Relaxed structures from a DFT study of the fcc Cu(111) / 7 atomic planes of Ta-terminated rock-salt TaN(111) / fcc Cu(111) junction

They can include metastable forms and reference structures, such as a clean host or a free molecule. Learned potentials proposed many of the starting structures, and made any amorphous part.

The stack (Cu130N27Ta36), relaxed in r2SCAN under constraints:
193
Lattice="9.1866 0 0 -4.5933 7.9558 0 0 0 42" pbc="T T F"
Cu 5.3 0.204 6.5
Cu 2.827 0.816 6.5
Cu 0.353 1.428 6.5
Cu 7.067 2.04 6.5
Cu 4.593 2.652 6.5
Cu 2.12 3.264 6.5
Cu -0.353 3.876 6.5
Cu 6.36 4.488 6.5
Cu 3.887 5.1 6.5
Cu 1.413 5.712 6.5
Cu -1.06 6.324 6.5
Cu -3.533 6.936 6.5
Cu 3.18 7.548 6.5
Cu 1.413 0.408 8.553
Cu 8.127 1.02 8.553
Cu 5.653 1.632 8.553
Cu 3.18 2.244 8.553
Cu 0.707 2.856 8.553
Cu -1.767 3.468 8.553
Cu 4.947 4.08 8.553
Cu 2.473 4.692 8.553
Cu 0 5.304 8.553
Cu -2.473 5.916 8.553
Cu 4.24 6.528 8.553
Cu 1.767 7.14 8.553
Cu -0.707 7.752 8.553
Cu 6.723 0.58 10.565
Cu 4.217 1.219 10.569
Cu 1.75 1.826 10.623
Cu -0.679 2.443 10.583
Cu 6.026 3.068 10.564
Cu 3.519 3.68 10.579
Cu 1.063 4.273 10.59
Cu -1.395 4.903 10.61
Cu 5.308 5.504 10.64
Cu 2.833 6.092 10.615
Cu 0.344 6.694 10.576
Cu -2.124 7.339 10.645
Cu 4.594 7.941 10.644
Cu 5.25 0.158 12.519
Cu 7.112 1.992 12.53
Cu 4.615 2.7 12.525
Cu 2.774 0.89 12.703
Cu 0.298 1.399 12.748
Cu 2.127 3.295 12.658
Cu -0.313 3.847 12.667
Cu 6.478 4.496 12.664
Cu 3.935 5.056 12.728
Cu 1.38 5.678 12.659
Cu -1.048 6.372 12.74
Cu -3.529 6.933 12.744
Cu 3.141 7.441 12.683
Cu 5.648 1.584 14.344
Cu 3.414 2.62 14.715
Cu -1.546 3.065 14.725
Cu 5.374 4.042 14.746
Cu 1.326 7.103 14.733
Cu 3.692 0.154 14.83
Cu 7.881 0.631 14.814
Cu 0.909 2.817 14.789
Cu 2.43 4.865 14.789
Cu -0.142 5.148 14.804
Cu 1.233 0.429 14.876
Cu -2.372 6.04 14.863
Cu 4.32 6.35 14.863
Ta 5.659 1.728 16.798
Ta 2.547 1.66 16.939
Ta -1.985 4.336 16.939
Ta -0.411 1.717 16.955
Ta 1.068 4.3 16.973
Ta 4.086 4.309 16.953
Ta 2.635 6.847 16.978
Ta -0.442 6.858 17.026
Ta -3.518 6.927 17.137
N 1.104 7.942 17.99
N 4.126 2.502 18.207
N 7.203 2.527 18.187
N -1.894 7.927 18.199
N 4.019 7.953 18.162
N 1.075 2.551 18.282
N -0.464 5.014 18.347
N 5.65 4.955 18.299
N 2.573 5.057 18.337
Ta -2.042 6.073 19.389
Ta 4.16 6.097 19.377
Ta 1.052 6.164 19.407
Ta 1.047 0.698 19.472
Ta 4.244 0.731 19.502
Ta 7.086 0.751 19.509
Ta 5.689 3.166 19.586
Ta -0.46 3.243 19.682
Ta 2.575 3.257 19.674
N 4.16 4.321 20.587
N -2.035 4.363 20.746
N 1.07 4.417 20.715
N -3.51 6.849 20.811
N -0.494 6.825 20.822
N 2.591 6.837 20.817
N -0.48 1.302 20.918
N 2.624 1.356 20.888
N 5.616 1.398 21.046
Ta 1.049 2.476 21.952
Ta 7.201 2.461 21.959
Ta 4.087 2.553 22.048
Ta 2.69 4.967 22.124
Ta 5.532 4.988 22.131
Ta -0.457 5.021 22.161
Ta 4.13 7.511 22.226
Ta -1.962 7.601 22.245
Ta 1.022 7.578 22.257
N 1.053 0.705 23.287
N 7.203 0.662 23.296
N 4.125 0.764 23.335
N -0.486 3.168 23.351
N 2.572 3.192 23.446
N 5.65 3.217 23.426
N -2.11 5.748 23.434
N 1.163 5.722 23.471
N 4.078 5.733 23.643
Ta -0.486 6.747 24.497
Ta -3.562 6.817 24.607
Ta -0.479 1.418 24.66
Ta 2.574 1.383 24.695
Ta 5.69 1.41 24.68
Ta 1 4.002 24.678
Ta -1.958 4.059 24.694
Ta 2.547 6.828 24.655
Ta 4.116 3.991 24.835
Cu 0.731 0.572 26.829
Cu 7.345 0.854 26.844
Cu -0.32 2.902 26.844
Cu 1.894 5.088 26.819
Cu -0.644 5.29 26.757
Cu -3.103 5.565 26.803
Cu 0.862 7.325 26.77
Cu -1.633 7.635 26.77
Cu 4.401 1.678 26.887
Cu 2.135 2.654 26.908
Cu 6.362 3.099 26.918
Cu 3.856 6.572 26.9
Cu 4.127 4.135 27.289
Cu 5.839 0.664 28.905
Cu 0.29 4.32 28.885
Cu -2.185 4.83 28.93
Cu 2.04 6.234 28.95
Cu -0.476 6.742 28.889
Cu -2.957 7.304 28.893
Cu 8.394 0.042 28.973
Cu 3.296 1.224 28.969
Cu 0.901 1.873 28.966
Cu 7.648 2.425 28.975
Cu 5.16 3.02 29.108
Cu 2.663 3.727 29.103
Cu 4.524 5.562 29.114
Cu 4.467 0.215 30.993
Cu 1.983 0.817 31.023
Cu -0.475 1.447 31.043
Cu 1.267 3.276 31.05
Cu -1.162 3.894 31.009
Cu 0.587 5.735 30.989
Cu -1.882 6.336 30.987
Cu 2.348 7.584 31.018
Cu 6.255 2.04 31.054
Cu 3.749 2.651 31.068
Cu 5.558 4.501 31.064
Cu 3.052 5.139 31.068
Cu 4.837 6.981 31.057
Cu 0.587 0.416 33.079
Cu 7.3 1.028 33.079
Cu 4.827 1.64 33.079
Cu 2.354 2.252 33.079
Cu -0.119 2.864 33.079
Cu 6.594 3.476 33.079
Cu 4.12 4.088 33.079
Cu 1.647 4.7 33.079
Cu -0.826 5.312 33.079
Cu -3.299 5.924 33.079
Cu 3.414 6.536 33.079
Cu 0.94 7.148 33.079
Cu -1.533 7.76 33.079
Cu 8.36 0.008 35.133
Cu 5.887 0.62 35.133
Cu 3.414 1.232 35.133
Cu 0.94 1.844 35.133
Cu 7.654 2.456 35.133
Cu 5.18 3.068 35.133
Cu 2.707 3.68 35.133
Cu 0.234 4.292 35.133
Cu -2.239 4.904 35.133
Cu 4.474 5.516 35.133
Cu 2 6.128 35.133
Cu -0.473 6.74 35.133
Cu -2.946 7.352 35.133

The stack (Cu130N27Ta36), relaxed in r2SCAN under constraints:
193
Lattice="9.1866 0 0 -4.5933 7.9558 0 0 0 42" pbc="T T F"
Cu 5.3 0.204 6.5
Cu 2.827 0.816 6.5
Cu 0.353 1.428 6.5
Cu 7.067 2.04 6.5
Cu 4.593 2.652 6.5
Cu 2.12 3.264 6.5
Cu -0.353 3.876 6.5
Cu 6.36 4.488 6.5
Cu 3.887 5.1 6.5
Cu 1.413 5.712 6.5
Cu -1.06 6.324 6.5
Cu -3.533 6.936 6.5
Cu 3.18 7.548 6.5
Cu 1.413 0.408 8.553
Cu 8.127 1.02 8.553
Cu 5.653 1.632 8.553
Cu 3.18 2.244 8.553
Cu 0.707 2.856 8.553
Cu -1.767 3.468 8.553
Cu 4.947 4.08 8.553
Cu 2.473 4.692 8.553
Cu 0 5.304 8.553
Cu -2.473 5.916 8.553
Cu 4.24 6.528 8.553
Cu 1.767 7.14 8.553
Cu -0.707 7.752 8.553
Cu 9.169 0.012 10.583
Cu 6.713 0.606 10.589
Cu 4.252 1.23 10.614
Cu 1.77 1.829 10.643
Cu -0.699 2.422 10.62
Cu 5.996 3.029 10.579
Cu 3.523 3.666 10.641
Cu 1.058 4.267 10.644
Cu -1.406 4.864 10.569
Cu 5.274 5.505 10.564
Cu 2.803 6.12 10.609
Cu 0.381 6.728 10.575
Cu -2.108 7.352 10.566
Cu 6.3 4.464 12.523
Cu -1.003 6.287 12.523
Cu -3.524 6.979 12.532
Cu 5.339 0.17 12.659
Cu 2.933 0.814 12.68
Cu 0.399 1.375 12.744
Cu 7.03 2.012 12.655
Cu 4.6 2.695 12.732
Cu 2.115 3.245 12.746
Cu -0.397 3.772 12.695
Cu 3.81 5.181 12.661
Cu 1.358 5.673 12.739
Cu 3.178 7.58 12.665
Cu -2.44 5.909 14.344
Cu 6.965 3.454 14.715
Cu 4.752 4.433 14.736
Cu 4.465 6.88 14.729
Cu -0.459 7.362 14.74
Cu 1.861 0.355 14.805
Cu 8.045 1.181 14.786
Cu 5.518 1.473 14.788
Cu -0.228 4.923 14.823
Cu 1.971 7.054 14.794
Cu 3.285 2.353 14.868
Cu 0.763 2.656 14.878
Cu 2.304 4.674 14.864
Ta -2.587 5.83 16.796
Ta 0.475 0.573 16.936
Ta -0.968 3.157 16.948
Ta 5.155 3.178 16.935
Ta 3.681 0.64 17.013
Ta 6.677 0.561 16.971
Ta 0.635 5.941 17.003
Ta 3.584 5.861 16.954
Ta 2.11 3.232 17.136
N -1.072 6.694 17.989
N 2.021 1.324 18.172
N 6.693 4.1 18.184
N 0.418 4.15 18.169
N 5.17 6.768 18.203
N 5.292 1.521 18.346
N 8.18 1.46 18.273
N 3.822 4.198 18.303
N 2.212 6.843 18.336
Ta 3.583 2.352 19.386
Ta 2.086 4.95 19.373
Ta 0.474 7.597 19.405
Ta 0.597 2.369 19.481
Ta -1.011 5.074 19.505
Ta -2.422 7.571 19.498
Ta 5.373 5.099 19.589
Ta 6.828 2.436 19.677
Ta 3.753 7.753 19.659
N 3.613 5.846 20.594
N 6.589 0.517 20.703
N 5.072 3.223 20.725
N 3.719 0.656 20.823
N 2.185 3.268 20.807
N 0.657 5.939 20.816
N 0.837 0.695 20.908
N -0.683 3.408 20.927
N -2.299 6.035 21.038
Ta 8.264 1.487 21.951
Ta 6.745 4.128 21.967
Ta 5.126 6.78 22.041
Ta 3.739 4.307 22.131
Ta 2.323 6.803 22.124
Ta 5.307 1.548 22.153
Ta 2.322 1.573 22.247
Ta 0.839 4.282 22.226
Ta -0.772 6.932 22.255
N 0.609 2.393 23.282
N -0.892 5.041 23.294
N -2.507 7.687 23.328
N 6.901 2.471 23.355
N 5.332 5.11 23.429
N 3.804 7.779 23.443
N 3.894 2.595 23.46
N 0.891 7.722 23.467
N 2.388 5.185 23.638
Ta 3.8 0.689 24.511
Ta 2.226 3.274 24.598
Ta -0.772 3.361 24.646
Ta 0.684 5.937 24.639
Ta 0.746 0.737 24.703
Ta 6.869 0.771 24.675
Ta 5.427 3.355 24.71
Ta -2.265 6.022 24.668
Ta 3.899 6.053 24.834
Cu 5.152 1.266 26.774
Cu 2.604 1.561 26.773
Cu 0.355 2.413 26.83
Cu 7.039 2.768 26.83
Cu -0.627 4.813 26.822
Cu -0.986 7.196 26.782
Cu 8.085 0.428 26.891
Cu 4.047 3.534 26.875
Cu 1.801 4.468 26.856
Cu 6.033 5.037 26.871
Cu 1.522 6.944 26.857
Cu -3.428 7.449 26.931
Cu 3.748 5.945 27.285
Cu 2.413 0.272 28.947
Cu 6.646 1.454 28.909
Cu 4.124 2.084 28.938
Cu 1.699 2.762 28.906
Cu -0.797 3.344 28.915
Cu -1.567 5.793 28.904
Cu 0.253 7.651 28.935
Cu 0.005 0.898 28.981
Cu 5.87 3.856 28.967
Cu 0.913 5.253 28.965
Cu 3.386 4.519 29.115
Cu 5.231 6.356 29.101
Cu 2.726 7.06 29.098
Cu 3.797 0.684 31.026
Cu 1.337 1.31 31.024
Cu 8.033 1.913 30.996
Cu 5.567 2.501 31.018
Cu 0.616 3.745 30.996
Cu -1.858 4.358 30.994
Cu -0.109 6.199 31.015
Cu -2.546 6.818 31.047
Cu 6.246 0.088 31.051
Cu 3.087 3.101 31.057
Cu 4.863 4.947 31.07
Cu 2.362 5.585 31.07
Cu 4.157 7.433 31.066
Cu 7.688 0.491 33.079
Cu 5.215 1.103 33.079
Cu 2.742 1.715 33.079
Cu 0.268 2.327 33.079
Cu 6.982 2.939 33.079
Cu 4.508 3.551 33.079
Cu 2.035 4.162 33.079
Cu -0.438 4.774 33.079
Cu -2.912 5.386 33.079
Cu 3.802 5.998 33.079
Cu 1.328 6.61 33.079
Cu -1.145 7.222 33.079
Cu -3.618 7.834 33.079
Cu 2.388 0.287 35.132
Cu -0.085 0.899 35.132
Cu 6.628 1.511 35.132
Cu 4.155 2.123 35.132
Cu 1.682 2.735 35.132
Cu -0.792 3.347 35.132
Cu 5.922 3.958 35.132
Cu 3.448 4.57 35.132
Cu 0.975 5.182 35.132
Cu -1.498 5.794 35.132
Cu 5.215 6.406 35.132
Cu 2.742 7.018 35.132
Cu 0.268 7.63 35.132

The stack (Cu130N27Ta36), relaxed in r2SCAN under constraints:
193
Lattice="9.1866 0 0 -4.5933 7.9558 0 0 0 42" pbc="T T F"
Cu 5.3 0.204 6.5
Cu 2.827 0.816 6.5
Cu 0.353 1.428 6.5
Cu 7.067 2.04 6.5
Cu 4.593 2.652 6.5
Cu 2.12 3.264 6.5
Cu -0.353 3.876 6.5
Cu 6.36 4.488 6.5
Cu 3.887 5.1 6.5
Cu 1.413 5.712 6.5
Cu -1.06 6.324 6.5
Cu -3.533 6.936 6.5
Cu 3.18 7.548 6.5
Cu 1.413 0.408 8.553
Cu 8.127 1.02 8.553
Cu 5.653 1.632 8.553
Cu 3.18 2.244 8.553
Cu 0.707 2.856 8.553
Cu -1.767 3.468 8.553
Cu 4.947 4.08 8.553
Cu 2.473 4.692 8.553
Cu 0 5.304 8.553
Cu -2.473 5.916 8.553
Cu 4.24 6.528 8.553
Cu 1.767 7.14 8.553
Cu -0.707 7.752 8.553
Cu 6.682 0.611 10.607
Cu 4.26 1.219 10.575
Cu 1.773 1.843 10.567
Cu -0.73 2.458 10.582
Cu 6 3.054 10.587
Cu 3.539 3.678 10.614
Cu 1.057 4.275 10.643
Cu -1.411 4.869 10.617
Cu 5.283 5.478 10.578
Cu 2.81 6.113 10.64
Cu 0.346 6.715 10.642
Cu -2.119 7.311 10.566
Cu 4.56 7.953 10.563
Cu 2.867 0.773 12.523
Cu 0.351 1.469 12.531
Cu -3.604 6.918 12.523
Cu 6.31 4.461 12.649
Cu 5.231 0.164 12.737
Cu 7.05 2.069 12.662
Cu 4.622 2.617 12.655
Cu 2.215 3.26 12.681
Cu -0.323 3.819 12.74
Cu 3.881 5.145 12.732
Cu 1.394 5.69 12.743
Cu -1.115 6.217 12.688
Cu 3.09 7.626 12.66
Cu 1.428 0.407 14.357
Cu 8.329 1.367 14.722
Cu 3.404 1.855 14.723
Cu -2.957 5.901 14.705
Cu 4.022 6.881 14.737
Cu 5.83 1.544 14.795
Cu 1.124 2.807 14.797
Cu -1.88 3.621 14.78
Cu 4.786 3.919 14.785
Cu -0.963 7.368 14.812
Cu 2.551 4.806 14.864
Cu 0.023 5.1 14.87
Cu 1.565 7.116 14.865
Ta 1.253 0.306 16.816
Ta 7.427 0.349 16.935
Ta -0.272 3.015 16.927
Ta -1.706 5.597 16.93
Ta 4.412 5.61 16.931
Ta 4.484 0.423 16.999
Ta 5.942 3.008 16.976
Ta 2.939 3.082 16.985
Ta 1.357 5.668 17.147
N 2.764 1.187 17.99
N -0.186 1.236 18.188
N 1.296 3.731 18.159
N -3.252 6.551 18.183
N -0.332 6.607 18.17
N 6.069 1.314 18.328
N -1.725 3.9 18.291
N 4.524 3.949 18.328
N 3.077 6.644 18.301
Ta 4.323 2.069 19.378
Ta -0.11 4.815 19.443
Ta 2.834 4.785 19.385
Ta 1.342 7.393 19.384
Ta 1.404 2.039 19.5
Ta -1.767 7.509 19.5
Ta 4.589 7.543 19.607
Ta 7.624 2.186 19.658
Ta 6.058 4.893 19.656
N 5.876 2.978 20.579
N 7.41 0.294 20.744
N 4.317 5.643 20.727
N 4.506 0.392 20.808
N 2.958 3.077 20.808
N 1.432 5.718 20.81
N 0.06 3.178 20.882
N -1.449 5.786 20.886
N 1.59 0.491 21.041
Ta -0.156 1.291 21.954
Ta -1.718 3.888 22.007
Ta -3.194 6.532 21.964
Ta 6.06 1.433 22.118
Ta 4.633 3.919 22.117
Ta 3.144 1.401 22.24
Ta 1.534 4.04 22.232
Ta 0.032 6.65 22.237
Ta 2.985 6.6 22.177
N 1.407 2.166 23.291
N -0.203 4.79 23.313
N -1.661 7.467 23.291
N 4.587 7.538 23.326
N 7.652 2.236 23.425
N 6.123 4.874 23.433
N 3.2 4.81 23.462
N 1.587 7.689 23.454
N 4.702 2.289 23.629
Ta 1.516 5.758 24.488
Ta 4.53 0.381 24.613
Ta 1.524 0.464 24.63
Ta 2.986 3.043 24.635
Ta 7.732 0.463 24.702
Ta 0.043 3.128 24.674
Ta -1.544 5.806 24.696
Ta 4.572 5.836 24.678
Ta 6.218 3.166 24.805
Cu 1.661 1.918 26.811
Cu 1.299 4.305 26.77
Cu 2.853 6.328 26.768
Cu 0.301 6.616 26.767
Cu -1.955 7.465 26.823
Cu -4.447 7.829 26.822
Cu 6.34 0.635 26.863
Cu 4.083 1.561 26.867
Cu -0.869 2.142 26.864
Cu 3.8 4.046 26.86
Cu -1.148 4.55 26.921
Cu 5.776 5.478 26.889
Cu 6.021 3.041 27.26
Cu 1.479 0.447 28.907
Cu 0.705 2.895 28.889
Cu 2.527 4.754 28.928
Cu 0.091 5.327 28.939
Cu 4.331 6.51 28.898
Cu 1.805 7.139 28.927
Cu -0.621 7.816 28.902
Cu 8.143 0.955 28.955
Cu 3.185 2.355 28.961
Cu -2.315 5.954 28.978
Cu 5.659 1.619 29.1
Cu -1.689 3.455 29.087
Cu 5.004 4.156 29.087
Cu 5.357 0.201 31.045
Cu 2.885 0.844 30.987
Cu 0.411 1.458 30.982
Cu 2.158 3.299 31.005
Cu -0.278 3.916 31.034
Cu 3.922 5.142 31.038
Cu 1.472 5.739 31.016
Cu -0.986 6.366 31.016
Cu -3.478 6.969 30.987
Cu 3.242 7.555 31.006
Cu 7.132 2.046 31.057
Cu 4.632 2.684 31.058
Cu 6.426 4.532 31.056
Cu 0.06 0.037 33.067
Cu 6.773 0.649 33.067
Cu 4.3 1.261 33.067
Cu 1.826 1.873 33.067
Cu -0.647 2.485 33.067
Cu 6.066 3.097 33.067
Cu 3.593 3.709 33.067
Cu 1.12 4.321 33.067
Cu -1.354 4.933 33.067
Cu 5.36 5.545 33.067
Cu 2.886 6.157 33.067
Cu 0.413 6.769 33.067
Cu -2.06 7.381 33.067
Cu 1.473 0.445 35.12
Cu 8.186 1.057 35.12
Cu 5.713 1.669 35.12
Cu 3.24 2.281 35.12
Cu 0.766 2.893 35.12
Cu -1.707 3.505 35.12
Cu 5.006 4.117 35.12
Cu 2.533 4.729 35.12
Cu 0.06 5.341 35.12
Cu -2.414 5.953 35.12
Cu 4.3 6.565 35.12
Cu 1.826 7.177 35.12
Cu -0.647 7.789 35.12

The stack (Cu129N27Ta36), relaxed in r2SCAN under constraints:
192
Lattice="9.1866 0 0 -4.5933 7.9558 0 0 0 42" pbc="T T F"
Cu 5.3 0.204 6.5
Cu 2.827 0.816 6.5
Cu 0.353 1.428 6.5
Cu 7.067 2.04 6.5
Cu 4.593 2.652 6.5
Cu 2.12 3.264 6.5
Cu -0.353 3.876 6.5
Cu 6.36 4.488 6.5
Cu 3.887 5.1 6.5
Cu 1.413 5.712 6.5
Cu -1.06 6.324 6.5
Cu -3.533 6.936 6.5
Cu 3.18 7.548 6.5
Cu 1.413 0.408 8.553
Cu 8.127 1.02 8.553
Cu 5.653 1.632 8.553
Cu 3.18 2.244 8.553
Cu 0.707 2.856 8.553
Cu -1.767 3.468 8.553
Cu 4.947 4.08 8.553
Cu 2.473 4.692 8.553
Cu 0 5.304 8.553
Cu -2.473 5.916 8.553
Cu 4.24 6.528 8.553
Cu 1.767 7.14 8.553
Cu -0.707 7.752 8.553
Cu 6.71 0.598 10.592
Cu 4.23 1.216 10.569
Cu 1.782 1.854 10.596
Cu -0.702 2.436 10.619
Cu 6.014 3.018 10.602
Cu 3.528 3.671 10.592
Cu 1.043 4.286 10.617
Cu -1.427 4.871 10.621
Cu 5.296 5.48 10.594
Cu 2.802 6.118 10.584
Cu 0.304 6.733 10.59
Cu -2.137 7.33 10.595
Cu -4.586 7.953 10.588
Cu 5.294 0.239 12.62
Cu 2.849 0.767 12.622
Cu 0.47 1.433 12.644
Cu 4.539 2.627 12.616
Cu 3.827 5.146 12.616
Cu 1.306 5.807 12.626
Cu -3.576 6.861 12.639
Cu 3.235 7.544 12.611
Cu 7.128 1.956 12.706
Cu 2.129 3.336 12.695
Cu -0.366 3.855 12.698
Cu 6.306 4.354 12.663
Cu -1.17 6.277 12.699
Cu 8.599 0.864 14.715
Cu 5.563 1.799 14.709
Cu 3.027 2.07 14.714
Cu 4.449 4.065 14.669
Cu 2.258 5.064 14.669
Cu -2.799 5.534 14.742
Cu 1.988 7.491 14.666
Cu -0.502 7.666 14.714
Cu -2.934 7.942 14.696
Cu 0.794 2.943 14.795
Cu -1.708 3.255 14.808
Cu -0.206 5.286 14.792
Ta 4.184 6.465 16.4
Ta 7.216 1.184 16.828
Ta 2.705 3.805 16.839
Ta 1.209 1.233 16.921
Ta 4.211 1.173 16.871
Ta 5.758 3.784 16.855
Ta 1.135 6.474 16.857
Ta -1.856 6.551 16.897
Ta -0.341 3.852 17.035
N -3.626 7.262 17.833
N 4.241 4.79 18.014
N 2.775 7.346 18.014
N -0.437 1.943 18.06
N 5.726 2.073 18.147
N -2.027 4.761 18.056
N 2.833 2.137 18.235
N 1.374 4.818 18.19
N -0.243 7.456 18.223
Ta 2.604 0.247 19.284
Ta 1.13 2.972 19.268
Ta -0.363 5.569 19.258
Ta 8.912 0.234 19.378
Ta 7.323 2.978 19.371
Ta 5.742 5.706 19.379
Ta 5.912 0.407 19.513
Ta 4.374 3.065 19.54
Ta 2.925 5.723 19.457
N 4.151 1.136 20.55
N 1.161 6.47 20.472
N 2.624 3.843 20.59
N 1.276 1.281 20.713
N -0.268 3.89 20.7
N -1.777 6.557 20.714
N 7.562 1.32 20.807
N 6.048 4.01 20.82
N 4.434 6.641 20.91
Ta 5.806 2.09 21.859
Ta 4.292 4.732 21.861
Ta 2.677 7.4 21.93
Ta 2.883 2.179 22.018
Ta 1.318 4.926 21.998
Ta -0.11 7.445 21.999
Ta -0.124 2.185 22.132
Ta -1.618 4.898 22.119
Ta -3.227 7.547 22.137
N 8.823 0.339 23.211
N 7.353 3.018 23.172
N 5.832 5.654 23.177
N 3.037 0.39 23.333
N 4.469 3.092 23.259
N 1.446 3.212 23.33
N 2.895 5.73 23.312
N 5.962 0.436 23.35
N -0.052 5.803 23.494
Ta 1.355 1.308 24.377
Ta -0.214 3.906 24.498
Ta 5.979 3.987 24.542
Ta -1.758 6.55 24.502
Ta 4.423 1.383 24.555
Ta 7.5 1.366 24.574
Ta 2.978 3.973 24.58
Ta 4.477 6.638 24.562
Ta 1.458 6.65 24.71
Cu 2.697 1.897 26.632
Cu 0.173 2.195 26.641
Cu -3.447 7.833 26.649
Cu 7.127 3.072 26.724
Cu 4.599 3.376 26.722
Cu 1.592 4.196 26.711
Cu -3.114 5.454 26.718
Cu -0.92 7.585 26.683
Cu 7.88 0.118 26.776
Cu 5.67 1.101 26.794
Cu -0.685 5.142 26.763
Cu 3.574 5.631 26.783
Cu 1.286 6.602 27.162
Cu 3.836 0.774 28.815
Cu 1.327 1.304 28.763
Cu 8.027 1.851 28.777
Cu 3.044 3.174 28.765
Cu 0.504 3.733 28.826
Cu -1.901 4.379 28.847
Cu 4.854 4.926 28.844
Cu -2.512 6.831 28.773
Cu 4.222 7.323 28.85
Cu 5.596 2.535 28.857
Cu 6.324 0.085 28.987
Cu 2.367 5.525 28.974
Cu -0.152 6.216 28.982
Cu 2.375 0.279 30.865
Cu -0.09 0.88 30.867
Cu 6.624 1.517 30.93
Cu 4.132 2.124 30.888
Cu 1.663 2.718 30.863
Cu -0.819 3.316 30.892
Cu 5.907 3.94 30.918
Cu 3.45 4.535 30.924
Cu 0.947 5.15 30.939
Cu -1.54 5.773 30.931
Cu 5.224 6.381 30.9
Cu 2.753 6.996 30.944
Cu 0.245 7.637 30.939
Cu 7.668 0.464 32.953
Cu 5.194 1.076 32.953
Cu 2.721 1.688 32.953
Cu 0.248 2.3 32.953
Cu 6.961 2.912 32.953
Cu 4.488 3.524 32.953
Cu 2.014 4.136 32.953
Cu -0.459 4.748 32.953
Cu -2.932 5.36 32.953
Cu 3.781 5.972 32.953
Cu 1.308 6.584 32.953
Cu -1.165 7.196 32.953
Cu -3.639 7.808 32.953
Cu 6.254 0.056 35.006
Cu 3.781 0.668 35.006
Cu 1.308 1.28 35.006
Cu 8.021 1.892 35.006
Cu 5.548 2.504 35.006
Cu 3.074 3.116 35.006
Cu 0.601 3.728 35.006
Cu -1.872 4.34 35.006
Cu 4.841 4.952 35.006
Cu 2.368 5.564 35.006
Cu -0.105 6.176 35.006
Cu -2.579 6.788 35.006
Cu 4.134 7.4 35.006
